Relaxed structures: Zn0.375Cd0.625Se/MgS0.9375Se0.0625 on InP(001)

Each layer is strained to the substrate's lattice, and an alloy is one quasirandom cell.

A superlattice of the two layers (Cd15Mg24S23Se25Zn9), relaxed in r2SCAN:
96
Lattice="8.3226 0 0 0 8.3226 0 0 0 34.0426" pbc="T T T"
Zn 0 0.042 0.745
Cd 4.161 0.039 0.779
Cd 0 4.14 0.769
Cd 4.161 4.124 0.763
Se 1.958 0.117 2.241
Se 6.365 0.117 2.24
Se 2.083 4.051 2.376
Se 6.24 4.051 2.376
Zn 2.042 2.042 3.783
Zn 6.281 2.042 3.783
Cd 2.036 6.289 3.762
Cd 6.286 6.289 3.762
Se 4.161 1.954 5.097
Se 0 2.076 5.222
Se 4.161 6.341 5.292
Se 0 6.233 5.413
Zn 4.161 0.035 6.649
Zn 0 0.036 6.657
Zn 0 4.112 6.674
Cd 4.161 4.093 6.674
Se 2.08 0.017 7.996
Se 6.243 0.017 7.996
Se 1.959 4.155 8.139
Se 6.363 4.155 8.139
Cd 2.026 2.033 9.688
Cd 6.296 2.033 9.688
Cd 2.029 6.3 9.692
Cd 6.293 6.3 9.692
Se 4.161 2.076 11.206
Se 4.161 6.245 11.253
Se 0 1.953 11.364
Se 0 6.378 11.408
Cd 0 4.144 12.834
Cd 4.161 4.133 12.837
Zn 0 0.034 12.887
Cd 4.161 0.027 12.851
Se 1.981 0.102 14.351
Se 6.342 0.102 14.351
Se 2.081 4.059 14.446
Se 6.242 4.059 14.446
Zn 2.058 2.055 15.864
Zn 6.265 2.055 15.864
Cd 2.061 6.27 15.877
Cd 6.262 6.27 15.877
Se 4.161 2.046 17.21
Se 0 2.069 17.262
Se 0 6.244 17.502
Se 4.161 6.252 17.454
Mg 4.161 0.052 18.834
Mg 0 4.096 18.845
Mg 4.161 4.09 18.795
Mg 0 0.056 18.861
S 2.095 4.122 20.149
S 6.228 4.122 20.149
S 2.09 0.031 20.168
S 6.233 0.031 20.168
Mg 2.088 6.234 21.443
Mg 6.235 6.234 21.443
Mg 2.094 2.082 21.513
Mg 6.229 2.082 21.513
S 0 2.08 22.791
S 4.161 2.08 22.834
S 0 6.239 22.765
S 4.161 6.24 22.783
Mg 0 0 24.094
Mg 0 4.159 24.092
Mg 4.161 4.173 24.126
Mg 4.161 8.309 24.126
S 2.068 0.011 25.43
S 6.254 0.011 25.43
S 2.067 4.152 25.422
S 6.256 4.152 25.422
Mg 2.023 6.239 26.72
Mg 6.299 6.239 26.72
Mg 2.081 2.086 26.773
Mg 6.242 2.086 26.773
S 0 2.09 28.098
S 4.161 2.097 28.115
S 0 6.238 28.096
Se 4.161 6.228 28.113
Mg 0 0.001 29.408
Mg 0 4.165 29.43
Mg 4.161 0.058 29.484
Mg 4.161 4.106 29.541
S 2.058 -0.001 30.755
S 6.264 -0.001 30.755
S 2.039 4.168 30.814
S 6.284 4.168 30.814
Mg 2.041 2.06 32.083
Mg 6.282 2.06 32.083
Mg 2.054 6.271 32.117
Mg 6.269 6.271 32.117
S 4.161 2.079 33.296
S 0 1.973 33.434
S 4.161 6.245 33.387
S 0 6.362 33.5
